Relaxed structures: amorphous SiO2/HfO2 with an oxide layer of 75% Yb and 25% Nb

Each slab has the added oxide between SiO2 below and HfO2 above. Learned potentials melted, quenched and relaxed it. DFT then relaxed only its middle, for up to 12 steps.

A slab (Hf24Nb2O110Si24Yb6), relaxed in r2SCAN:
166
Lattice="10.5 0 0 0 10.5 0 0 0 29" pbc="T T F"
O 4.05 3.231 5.199
O 6.595 4.036 5.271
O 1.349 4.02 5.451
O 7.47 6.649 5.462
O 6.12 1.372 5.608
O 5.039 7.69 5.617
O 3.249 5.728 5.681
Si 5.555 2.891 5.783
O 6.96 9.418 5.818
Si 2.902 4.169 5.931
O 9.084 4.483 5.87
Si 7.578 5.099 6.035
Si 6.583 7.89 6.098
O 8.576 0.774 6.29
Si 0.034 3.964 6.436
Si 3.808 7.034 6.445
Si 7.029 0.372 6.544
O 2.605 8.134 6.555
O 0.008 2.388 6.823
O 0.534 10.145 6.787
Si 9.966 0.881 7.1
O 5.448 2.96 7.39
Si 1.488 8.949 7.441
O 2.979 3.756 7.522
O 0.316 5.029 7.627
O 6.995 5.216 7.571
O 6.71 7.757 7.722
O 4.504 6.445 7.819
O 0.514 7.755 7.997
O 6.599 0.377 8.169
Si 4.164 3.02 8.347
Si 6.077 6.374 8.289
O 2.411 9.719 8.527
O 9.461 0.794 8.63
Si 0.559 6.25 8.638
O 3.743 1.508 8.755
Si 2.559 0.618 9.311
O 1.26 1.554 9.299
O 1.876 6.026 9.554
O 9.729 6.186 9.618
Si 6.718 0.023 9.738
O 4.578 3.813 9.715
O 6.113 5.937 9.82
Si 10.286 1.302 9.964
O 7.269 9.045 10.092
O 7.157 3.483 10.255
O 5.226 0.106 10.351
Si 5.889 4.446 10.437
O 7.608 1.01 10.623
O 9.571 2.538 10.714
O 2.853 0.217 10.953
O 1.698 3.736 11.044
Si 1.795 5.324 11.036
O 0.168 0.172 11.091
Si 8.001 2.47 11.219
Si 9.526 6.399 11.214
O 9.103 7.923 11.555
Si 7.592 8.504 11.588
Si 4.444 0.54 11.68
O 0.508 6.092 11.803
O 8.393 5.464 11.919
O 6.558 7.321 11.995
Si 1.465 10.437 12.042
O 4.54 2.072 12.128
O 5.837 4.735 12.063
O 2.92 5.684 12.139
Si 6.955 5.869 12.612
O 1.544 9.001 12.637
O 7.4 9.619 12.73
O 7.713 2.583 12.797
Yb 2.859 3.449 12.765
O 4.764 10.014 12.882
O 1.893 1.187 12.998
Yb 1.846 7.118 13.512
Si 6.163 9.902 13.779
Yb 5.692 2.915 14.053
O 6.824 5.95 14.188
O 1.648 4.089 14.316
O 3.628 7.577 14.343
O 6.496 0.826 14.405
O 0.018 6.551 14.576
O 4.484 4.792 14.693
O 10.449 0.957 14.802
O 3.597 2.323 14.768
Yb 8.486 1.852 14.858
O 9.369 3.757 14.891
Nb 1.759 1.082 15.048
O 6.12 8.784 14.953
Hf 5.155 6.816 15.055
Nb 0.208 4.909 15.38
O 6.84 2.888 15.763
O 2.024 9.927 15.845
Hf 3.243 3.99 16.052
O 2.137 5.675 16.187
O 1.586 2.502 16.388
O 5.444 7.276 16.976
Yb 6.606 9.239 17.191
O 4.968 4.106 17.346
O 10.427 4.955 17.349
O 8.309 1.017 17.357
O 5.713 0.67 17.583
Hf 6.759 2.437 17.719
O 8.023 7.679 17.709
O 2.948 7.668 17.781
O 3.069 0.695 17.872
O 7.931 4.121 17.856
Yb 6.816 5.88 17.914
Hf 1.921 9.414 17.858
O 2.502 4.072 18.104
O 0.455 8.003 18.126
Hf 1.54 6.121 18.151
O 0.546 0.308 18.43
Hf 1.664 2.121 18.38
O 5.464 9.197 19.081
Hf 4.51 0.598 19.241
Hf 9.228 0.841 19.168
O 10.485 2.63 19.25
Hf 9.38 4.319 19.214
Hf 9.299 7.632 19.238
O 5.394 2.487 19.326
Hf 4.195 4.152 19.28
Hf 4.269 7.607 19.29
O 5.334 5.886 19.399
O 0.092 5.937 19.579
O 8.027 2.383 19.714
O 2.848 5.976 19.747
O 8.092 5.974 19.725
O 2.933 9.411 19.713
O 8.498 9.501 19.675
O 2.965 2.361 19.843
O 4.094 0.697 21.386
O 9.342 0.698 21.38
O 4.091 4.194 21.387
O 9.341 4.195 21.382
O 4.089 7.692 21.381
O 9.338 7.693 21.375
O 1.564 0.697 21.58
O 6.811 0.693 21.577
O 1.561 4.195 21.581
O 6.81 4.192 21.579
O 1.558 7.695 21.57
O 6.809 7.694 21.569
Hf 2.678 2.446 21.871
Hf 7.927 2.444 21.864
Hf 2.675 5.946 21.865
Hf 7.925 5.944 21.858
Hf 2.675 9.444 21.862
Hf 7.925 9.443 21.857
Hf 0.088 0.693 22.968
Hf 5.339 0.691 22.971
Hf 0.086 4.194 22.97
Hf 5.339 4.193 22.972
Hf 0.086 7.694 22.962
Hf 5.338 7.692 22.965
O 9.289 2.446 23.342
O 4.039 5.947 23.342
O 9.288 5.949 23.338
O 4.041 9.442 23.337
O 9.29 9.445 23.332
O 1.232 2.445 23.394
O 4.041 2.447 23.351
O 6.484 2.441 23.391
O 1.23 5.947 23.388
O 6.483 5.945 23.386
O 1.233 9.441 23.387
O 6.484 9.44 23.387

A slab (Hf24Nb2O110Si24Yb6), relaxed in r2SCAN:
166
Lattice="10.5 0 0 0 10.5 0 0 0 29" pbc="T T F"
O 5.556 5.339 5.154
O 2.915 6.08 5.181
O 3.831 10.454 5.193
O 4.749 7.971 5.274
O 6.627 9.704 5.297
O 1.243 9.675 5.428
O 7.293 3.114 5.706
Si 4.431 6.442 5.659
O 9.223 9.119 5.696
Si 5.069 9.499 5.733
O 1.045 4.351 5.814
O 0.517 7.113 5.813
Si 2.395 0.167 5.991
O 1.891 1.73 6.046
O 9.864 2.401 6.117
Si 1.555 5.878 6.07
Si 6.113 4.17 6.152
Si 0.204 8.68 6.204
Si 7.862 9.688 6.374
Si 0.844 2.901 6.551
O 4.822 3.277 6.624
Si 8.362 2.306 6.683
O 8.015 0.734 6.862
O 4.457 6.346 7.273
O 5.171 9.845 7.332
O 6.718 4.893 7.491
O 2.683 10.059 7.478
O 7.599 8.615 7.589
O 1.917 5.953 7.651
O 0.293 8.938 7.811
Si 4.509 2.993 8.204
O 8.348 3.036 8.154
O 0.941 3.118 8.164
Si 3.371 5.82 8.336
Si 4.021 10.445 8.314
O 3.85 1.557 8.403
Si 7.117 3.914 8.735
O 3.652 4.265 8.754
O 5.882 2.925 9.039
Si 7.486 8.318 9.171
Si 10.497 8.672 9.384
O 3.542 6.847 9.559
O 6.684 6.986 9.575
O 9.014 8.116 9.649
Si 0.967 3.426 9.779
O 4.122 9.891 9.792
O 1.359 5.007 9.986
O 6.723 9.475 10.019
O 7.48 4.662 10.114
O 9.91 3.202 10.199
O 0.991 7.645 10.163
O 0.073 10.112 10.157
Si 6.8 5.95 10.846
Si 5.323 9.609 10.843
O 1.867 2.624 10.88
Si 1.232 6.266 10.975
Si 4.115 6.821 11.059
O 7.645 1.937 11.18
O 5.211 5.656 11.232
Si 9.075 2.622 11.438
O 4.758 8.233 11.543
Si 0.125 10.463 11.722
O 5.532 0.339 11.847
O 2.693 6.438 11.873
O 0.036 5.941 11.982
O 10.129 1.491 12.069
O 7.524 6.46 12.153
O 1.669 0.089 12.297
Si 6.698 1.352 12.422
O 8.97 3.774 12.554
O 10.006 9.417 12.784
Hf 1.748 2.177 12.87
Si 10.094 4.816 13.079
O 5.994 2.567 13.201
O 7.688 0.601 13.398
O 0.959 3.968 13.425
O 3.396 1.974 13.891
O 3.883 4.562 13.992
O 1.34 7.402 13.991
Hf 1.305 9.383 14.028
Nb 2.928 6.143 14.214
Yb 7.342 6.482 14.227
O 9.406 5.59 14.298
O 4.343 7.253 14.399
O 6.542 8.563 14.46
Yb 8.432 9.571 14.486
O 1.096 1.1 14.741
Hf 5.234 3.307 14.814
O 3.106 9.664 14.858
O 6.57 4.757 15.085
Hf 4.952 8.932 15.548
O 0.004 9.294 15.458
Nb 3.047 1.141 15.717
Yb 10.461 6.709 15.819
O 8.505 7.606 15.803
O 4.922 0.439 15.951
O 2.286 6.034 15.986
O 3.711 2.842 16.329
O 8.305 0.15 16.374
O 6.282 2.623 16.61
Hf 10.41 0.627 16.694
Yb 7.688 4.231 17.021
O 9.56 5.273 17.143
O 4.126 8.001 17.125
O 1.936 0.668 17.172
O 6.282 9.219 17.446
Hf 6.542 0.859 17.533
O 9.903 2.28 17.599
Yb 8.343 8.604 17.654
O 5.9 5.214 17.753
O 0.657 7.053 17.84
Hf 2.593 6.845 17.886
O 10.173 9.687 18.033
Yb 4.425 3.776 18.32
O 2.988 5.19 18.646
O 5.046 0.501 18.9
O 7.719 1.481 18.913
O 8.12 6.962 18.937
Hf 4.689 9.049 18.871
Hf 9.823 5.811 19.077
O 2.676 8.669 19.082
O 8.103 4.392 19.175
Hf 9.382 2.398 19.544
Hf 6.551 5.769 19.61
Hf 0.851 9.36 19.639
O 5.406 7.549 19.9
O 10.442 4.119 19.974
O 0.004 0.736 20.052
O 5.35 4.233 20.087
O 10.453 7.699 20.079
O 1.408 2.419 21.682
O 6.658 2.419 21.68
O 1.41 5.92 21.684
O 6.659 5.921 21.681
O 1.412 9.414 21.686
O 6.66 9.417 21.682
O 4.132 2.427 21.875
O 9.381 2.418 21.874
O 4.13 5.93 21.878
O 9.382 5.922 21.878
O 4.132 9.425 21.877
O 9.383 9.419 21.877
Hf 5.247 0.675 22.163
Hf 10.498 0.67 22.164
Hf 5.247 4.178 22.163
Hf 10.497 4.171 22.164
Hf 0.001 7.671 22.169
Hf 5.249 7.676 22.166
Hf 2.661 2.426 23.266
Hf 7.909 2.419 23.264
Hf 2.661 5.926 23.27
Hf 7.912 5.92 23.267
Hf 2.664 9.424 23.27
Hf 7.913 9.419 23.267
O 1.366 0.675 23.639
O 6.614 0.673 23.638
O 1.365 4.176 23.64
O 6.615 4.174 23.638
O 1.37 7.67 23.645
O 6.62 7.671 23.64
O 3.808 0.677 23.688
O 9.057 0.669 23.689
O 3.808 4.177 23.69
O 9.057 4.168 23.687
O 3.813 7.678 23.697
O 9.062 7.671 23.695

A slab (Hf24Nb2O110Si24Yb6), relaxed in r2SCAN:
166
Lattice="10.5 0 0 0 10.5 0 0 0 29" pbc="T T F"
O 7.792 6.409 5.153
O 9.318 0.576 5.267
O 4.4 3.028 5.343
O 6.5 4.325 5.306
O 5.131 6.697 5.261
O 0.735 9.336 5.291
O 9.634 3.344 5.437
O 1.735 3.892 5.529
O 7.236 1.981 5.592
O 10.344 5.91 5.644
O 2.828 7.731 5.55
Si 6.416 5.857 5.728
Si 8.843 1.992 5.927
Si 5.953 2.95 5.908
O 9.013 8.357 5.907
Si 0.259 4.372 6.048
Si 9.833 9.723 6.003
Si 9.035 6.769 6.109
Si 2.049 9.017 6.148
Si 3.193 3.701 6.257
O 2.794 10.474 6.256
Si 3.943 6.858 6.364
O 3.531 5.275 6.738
O 3.059 2.506 7.379
O 6.294 5.914 7.357
O 9.304 1.963 7.496
O 5.747 2.725 7.497
Si 2.815 0.906 7.608
O 4.352 7.884 7.6
O 1.593 8.544 7.631
O 9.842 10.011 7.603
O 0.318 4.396 7.675
O 8.743 6.346 7.681
Si 10.226 0.905 8.33
O 1.346 0.961 8.299
O 3.918 0.04 8.494
Si 7.461 5.685 8.459
O 7.516 4.09 8.776
Si 4.335 8.961 8.846
Si 6.232 3.092 8.999
O 1.598 6.345 9.037
Si 0.695 5.005 9.1
Si 1.68 7.967 9.13
O 5.784 8.862 9.567
O 9.72 1.006 9.831
O 1.442 3.763 9.819
O 4.982 3.827 9.774
O 7.062 6.506 9.782
O 3.106 8.409 9.783
O 6.654 1.842 9.951
O 0.476 8.612 9.973
O 9.981 5.367 10.135
Si 6.839 7.967 10.473
O 8.345 8.64 10.493
Si 9.838 8.636 11.118
Si 4.535 3.772 11.337
Si 9.791 1.115 11.427
Si 1.536 3.331 11.362
Si 6.776 1.688 11.592
O 3.099 2.981 11.568
Si 10.106 5.641 11.737
O 0.567 2.094 11.774
O 8.393 1.779 11.939
O 10.16 7.262 11.992
O 6.311 7.866 11.975
O 9.994 10.059 11.953
O 5.781 2.944 12.12
O 1.03 4.725 12.235
O 4.485 5.088 12.224
O 6.201 0.386 12.29
O 8.903 4.974 12.523
Yb 6.094 9.208 13.455
Yb 5.416 4.446 13.992
O 7.226 3.195 14.39
O 3.324 3.299 14.438
Hf 8.882 4.446 14.428
O 10.453 3.209 14.509
Hf 1.624 4.628 14.596
O 7.068 5.832 14.614
O 10.459 5.816 14.8
O 7.654 8.742 14.859
O 2.966 6.032 14.991
O 5.043 8.149 15.05
Nb 6.884 7.292 15.789
O 5.177 1.494 16.07
Nb 3.53 2.465 16.168
Hf 6.959 2.529 16.231
O 5.284 4.095 16.194
Hf 3.63 7.333 16.312
O 2.231 1.189 16.408
Yb 10.442 7.32 16.351
Yb 10.401 2.389 16.532
O 1.676 3.903 16.453
O 8.695 4.002 16.479
O 1.889 8.242 16.504
O 8.367 1.225 16.639
O 5.476 6.661 17.04
O 8.291 6.845 17.013
O 3.336 5.82 17.865
O 0.073 5.903 17.862
O 4.008 9.339 17.919
O 0.139 0.811 18.045
O 10.3 8.678 18.003
O 3.646 3.196 18.09
O 6.846 3.358 18.111
Hf 5.152 4.862 18.053
Yb 1.806 9.822 18.126
O 6.749 9.179 18.168
Yb 8.781 10.168 18.212
Hf 8.653 4.957 18.448
O 10.41 3.431 18.471
Hf 1.681 4.8 18.536
Si 5.295 9.707 18.812
O 6.686 5.773 19.016
O 5.327 0.841 19.29
O 2.082 0.978 19.608
O 8.69 1.19 19.714
Hf 0.235 1.93 19.742
Hf 0.171 7.504 19.745
Hf 3.623 2.149 19.826
Hf 7.067 2.343 19.822
O 8.89 6.429 19.803
Hf 7.187 7.624 19.764
O 1.496 6.084 19.955
O 1.875 3.428 20.128
O 1.49 8.952 20.101
O 5.231 3.514 20.166
O 8.476 3.761 20.16
O 5.422 8.806 20.18
O 8.693 8.915 20.153
O 3.484 2.437 21.829
O 6.985 2.437 21.831
O 10.487 2.436 21.829
O 3.487 7.688 21.821
O 6.988 7.688 21.823
O 10.487 7.687 21.821
O 3.483 4.962 22.017
O 6.985 4.964 22.019
O 10.487 4.963 22.019
O 3.491 10.216 22.018
O 6.99 10.217 22.015
O 10.486 10.214 22.019
Hf 1.735 3.845 22.311
Hf 5.234 3.848 22.309
Hf 8.735 3.848 22.31
Hf 1.739 9.1 22.302
Hf 5.24 9.1 22.302
Hf 8.737 9.099 22.305
Hf 3.489 1.183 23.412
Hf 6.988 1.183 23.413
Hf 10.487 1.183 23.413
Hf 3.486 6.436 23.405
Hf 6.987 6.436 23.407
Hf 10.488 6.435 23.407
O 1.739 0.034 23.832
O 5.242 0.036 23.834
O 8.735 0.035 23.837
O 1.734 2.476 23.787
O 5.232 2.48 23.785
O 8.738 2.478 23.785
O 1.737 5.286 23.836
O 5.234 5.29 23.831
O 8.735 5.288 23.834
O 1.735 7.728 23.774
O 5.237 7.731 23.776
O 8.739 7.729 23.779

A slab (Hf24Nb2O110Si24Yb6), relaxed in r2SCAN:
166
Lattice="10.5 0 0 0 10.5 0 0 0 29" pbc="T T F"
O 3.676 7.601 5.087
O 3.082 10.198 5.22
O 5.307 5.463 5.302
O 2.122 2.226 5.383
O 2.661 4.949 5.377
O 0.123 4.007 5.578
O 5.762 9.239 5.593
Si 3.829 6.07 5.684
O 0.396 0.261 5.811
O 7.866 4.524 5.835
O 7.292 7.121 5.827
Si 4.127 9.036 5.766
O 8.884 2.026 5.936
Si 1.704 3.715 5.94
O 8.358 9.813 5.89
Si 1.979 0.696 5.959
Si 6.698 5.622 6.183
Si 9.169 3.607 6.261
Si 7.172 8.71 6.259
Si 9.377 0.523 6.389
O 3.804 6.419 7.266
O 4.008 9.13 7.382
O 1.901 3.538 7.542
O 2.336 0.606 7.554
O 6.119 5.39 7.734
O 9.402 3.874 7.846
O 7.287 8.563 7.893
O 9.405 0.626 8.015
O 8.967 6.445 8.129
Si 3.455 10.267 8.378
Si 4.685 5.792 8.457
Si 9.754 5.168 8.751
O 0.86 5.498 8.803
Si 8.414 7.812 8.804
O 4.608 0.813 8.9
Si 1.991 4.322 8.963
O 3.575 4.73 9.013
O 6.367 3.053 9.127
Si 8.786 0.197 9.426
O 9.239 9.085 9.44
O 7.188 0.549 9.578
Si 5.896 1.596 9.58
O 2.835 9.438 9.628
O 5.262 6.306 9.898
Yb 7.162 4.892 9.983
O 9.196 4.826 10.203
O 7.892 7.171 10.216
O 1.606 3.561 10.319
O 9.666 0.981 10.505
O 2.92 6.889 10.719
Si 2.485 8.501 10.947
O 5.266 1.916 11.112
Si 4.198 6.043 11.206
O 0.921 8.422 11.217
O 4.282 4.443 11.497
Yb 9.436 8.015 11.744
Si 1.364 2.99 11.842
O 6.835 4.035 11.887
O 2.299 1.708 11.997
Si 5.371 3.327 12.018
Si 9.592 1.169 12.119
O 10.203 2.782 12.087
O 3.568 9.088 12.077
O 8.597 9.901 12.108
O 4.768 6.695 12.54
Yb 3.973 0.721 12.649
O 5.996 10.189 12.583
O 8.076 1.6 12.841
Si 7.487 0.025 13.117
O 1.657 4.04 13.055
O 0.079 0.592 13.211
O 7.038 7.857 13.235
O 4.979 2.68 13.435
Yb 8.65 3.845 13.407
Nb 5.232 8.353 13.401
O 9.153 5.977 13.538
O 10.233 8.236 13.765
Si 10.234 6.81 14.514
O 4.462 9.95 14.468
O 6.842 4.552 14.626
O 1.9 9.652 14.745
O 7.685 10.109 14.671
O 1.123 6.116 14.893
Yb 10.402 10.104 14.922
Hf 1.531 4.201 14.981
Yb 7.343 6.654 14.959
O 9.943 3.82 15.116
O 5.199 7.486 15.143
Nb 5.375 3.539 15.448
O 3.5 3.963 15.355
Si 3.228 9.938 15.538
O 6.137 1.86 15.812
O 9.187 1.26 15.87
O 9.368 7.122 15.875
O 3.255 1.03 16.026
O 1.158 2.575 16.386
Hf 7.391 0.482 16.524
O 7.133 7.929 16.663
O 3.508 9.006 16.82
Si 2.019 1.368 16.999
Hf 9.59 2.883 16.986
O 5.632 4.332 17.114
Hf 5.217 8.081 17.243
O 1.148 0.002 17.253
O 8.84 4.572 17.69
Hf 8.877 7.897 17.713
O 5.836 10.108 17.704
O 8.832 9.862 17.81
O 7.981 1.812 18.018
O 1.718 4.623 18.029
O 4.858 6.545 18.351
O 2.529 1.643 18.531
O 10.345 6.844 18.727
O 10.405 2.258 18.882
O 2.231 7.997 18.961
O 5.135 2.587 19.089
Hf 5.26 4.637 19.056
O 7.795 7.082 19.055
Hf 1.916 9.876 19.07
Hf 1.656 6.205 19.335
Hf 5.379 0.719 19.413
Hf 8.98 0.706 19.395
Hf 1.66 3.255 19.419
Hf 8.806 5.451 19.427
O 0.118 10.044 19.932
O 3.724 10.159 19.915
O 3.326 4.634 19.952
O 7.039 4.626 19.968
O 7.174 10.479 19.998
O 0.232 4.691 20.057
O 1.852 0.853 21.587
O 5.352 0.856 21.581
O 8.843 0.856 21.583
O 1.854 6.105 21.591
O 5.357 6.108 21.593
O 8.846 6.106 21.595
O 1.857 3.576 21.78
O 5.354 3.579 21.785
O 8.852 3.58 21.783
O 1.855 8.826 21.783
O 5.358 8.826 21.786
O 8.854 8.826 21.783
Hf 0.105 4.693 22.072
Hf 3.605 4.693 22.074
Hf 7.103 4.696 22.077
Hf 0.104 9.941 22.068
Hf 3.607 9.94 22.067
Hf 7.105 9.942 22.067
Hf 1.855 2.104 23.17
Hf 5.353 2.102 23.17
Hf 8.851 2.105 23.169
Hf 1.856 7.356 23.175
Hf 5.357 7.355 23.179
Hf 8.854 7.356 23.179
O 0.097 0.808 23.54
O 3.607 0.806 23.54
O 7.1 0.809 23.541
O 0.106 6.059 23.547
O 3.605 6.058 23.549
O 0.105 3.249 23.592
O 3.602 3.248 23.599
O 7.103 3.251 23.599
O 7.102 6.059 23.557
O 0.105 8.502 23.597
O 3.606 8.501 23.597
O 7.108 8.504 23.601

A slab (Hf24Nb2O110Si24Yb6), relaxed in r2SCAN:
166
Lattice="10.5 0 0 0 10.5 0 0 0 29" pbc="T T F"
O 2.317 4.683 5.057
O 10.159 4.002 5.22
O 4.77 3.497 5.251
O 4.715 6.122 5.328
O 7.372 3.883 5.609
Si 3.841 4.795 5.65
O 1.594 2.268 5.831
Si 1.159 3.825 5.846
O 6.919 7.622 5.862
O 6.469 1.469 6.083
Si 6.066 3.047 6.134
O 2.811 0.039 6.204
Si 8.874 3.632 6.171
O 8.157 9.908 6.204
Si 5.41 7.195 6.338
O 4.389 8.449 6.406
O 8.982 2.022 6.465
O 9.612 7.793 6.618
Si 8.081 8.376 6.745
Si 7.846 0.887 6.76
Si 2.26 1.358 6.98
Si 3.17 9.232 7.097
O 3.602 4.779 7.249
O 1.856 8.238 7.263
O 1.033 4.197 7.433
O 8.996 4.578 7.494
O 5.712 3.369 7.706
Si 0.318 7.854 7.739
O 3.384 2.216 7.792
O 5.585 6.609 7.853
O 1.217 0.791 8.083
Si 4.162 3.597 8.191
O 7.768 0.681 8.346
Si 10.361 4.846 8.347
O 7.567 8.204 8.305
O 0.245 6.421 8.512
O 3.718 9.927 8.473
O 10.392 9.069 8.715
Si 6.538 7.185 9.03
Si 0.521 10.478 9.268
O 3.996 3.958 9.743
Si 8.231 1.05 9.817
O 10.335 4.141 9.792
O 7.239 5.937 9.774
O 9.797 0.756 9.927
O 8.147 2.641 10.084
O 5.809 8.01 10.287
Yb 4.714 10.196 10.255
O 5.096 1.683 10.419
O 1.573 10.427 10.491
O 7.388 0.069 10.801
Si 9.355 3.443 10.861
Si 4.74 3.14 10.959
Si 7.099 5.241 11.226
O 5.999 4.105 11.322
O 8.514 4.622 11.666
Si 1.98 0.045 12.046
Si 5.804 7.734 11.983
O 3.482 9.936 12.029
O 9.905 2.59 12.076
O 3.807 3.054 12.261
O 6.798 6.446 12.326
O 4.351 7.328 12.395
Si 7.462 10.37 12.464
O 6.358 9.136 12.57
O 1.873 1.479 12.813
O 1.106 9.473 12.943
O 8.908 9.888 13.016
O 7.066 1.27 13.106
Si 3.03 2.421 13.515
Yb 8.45 2.766 13.542
Yb 2.775 8.089 13.46
O 1.849 6.309 13.883
O 5.605 4.071 14.093
Nb 10.296 10.168 14.449
O 2.595 3.711 14.458
O 8.324 4.683 14.533
O 3.875 1.5 14.577
Nb 6.636 5.425 14.71
O 9.407 1.384 14.928
Si 2.179 5.239 15.016
O 5.783 7.206 15.126
O 1.498 10.497 15.35
O 3.535 8.514 15.471
O 3.628 5.764 15.741
O 9.844 8.929 15.662
Yb 4.672 3.219 15.968
Si 4.403 7.218 16.019
Hf 3.262 0.256 16.246
O 1.107 5.077 16.182
O 6.304 1.936 16.455
O 6.206 4.946 16.474
Yb 8.533 1.725 16.828
O 2.98 1.997 16.976
O 4.73 7.38 17.611
Yb 0.481 8.764 17.683
O 9.981 0.366 17.795
O 9.948 3.05 17.775
O 4.775 10.409 17.849
O 9.919 6.875 17.85
O 2.105 10.34 17.996
O 7.39 0.046 18.128
Hf 0.875 5.44 18.144
O 2.025 7.097 18.056
O 4.875 3.503 18.154
Hf 1.012 1.781 18.344
O 7.436 3.383 18.29
O 7.192 7.024 18.278
Hf 6.038 1.722 18.509
O 1.871 3.646 18.458
Hf 6.25 5.146 18.494
Hf 6.158 8.808 18.488
Hf 8.82 6.987 19.544
O 9.885 8.794 19.526
Hf 3.455 3.58 19.641
O 4.651 5.439 19.644
Hf 3.354 7.102 19.591
Hf 3.437 10.42 19.624
Hf 8.865 0.028 19.655
Hf 8.931 3.444 19.664
O 9.963 5.174 19.664
O 4.736 8.742 19.827
O 4.594 1.682 19.857
O 10.047 1.728 19.934
O 2.166 1.662 20.03
O 7.436 1.689 20.098
O 7.489 5.22 20.098
O 2.19 5.413 20.081
O 2.235 8.789 20.135
O 7.429 8.828 20.082
O 3.356 0.018 21.729
O 8.607 0.011 21.737
O 3.354 3.519 21.733
O 8.605 3.516 21.736
O 3.35 7.027 21.731
O 8.602 7.016 21.735
O 0.83 0.018 21.924
O 6.082 0.017 21.93
O 0.829 3.519 21.925
O 6.081 3.518 21.93
O 0.825 7.02 21.925
O 6.077 7.018 21.927
Hf 1.947 1.769 22.214
Hf 7.197 1.767 22.223
Hf 1.943 5.271 22.215
Hf 7.194 5.269 22.221
Hf 1.946 8.769 22.213
Hf 7.195 8.767 22.22
Hf 4.609 0.016 23.314
Hf 9.864 0.015 23.316
Hf 4.609 3.517 23.317
Hf 9.861 3.516 23.318
Hf 4.606 7.019 23.315
Hf 9.859 7.018 23.317
O 0.51 1.766 23.738
O 3.318 1.77 23.686
O 5.758 1.767 23.743
O 8.57 1.769 23.692
O 0.508 5.268 23.74
O 3.314 5.273 23.686
O 5.755 5.268 23.743
O 8.568 5.269 23.691
O 0.51 8.768 23.74
O 3.317 8.774 23.687
O 5.757 8.765 23.743
O 8.568 8.767 23.693
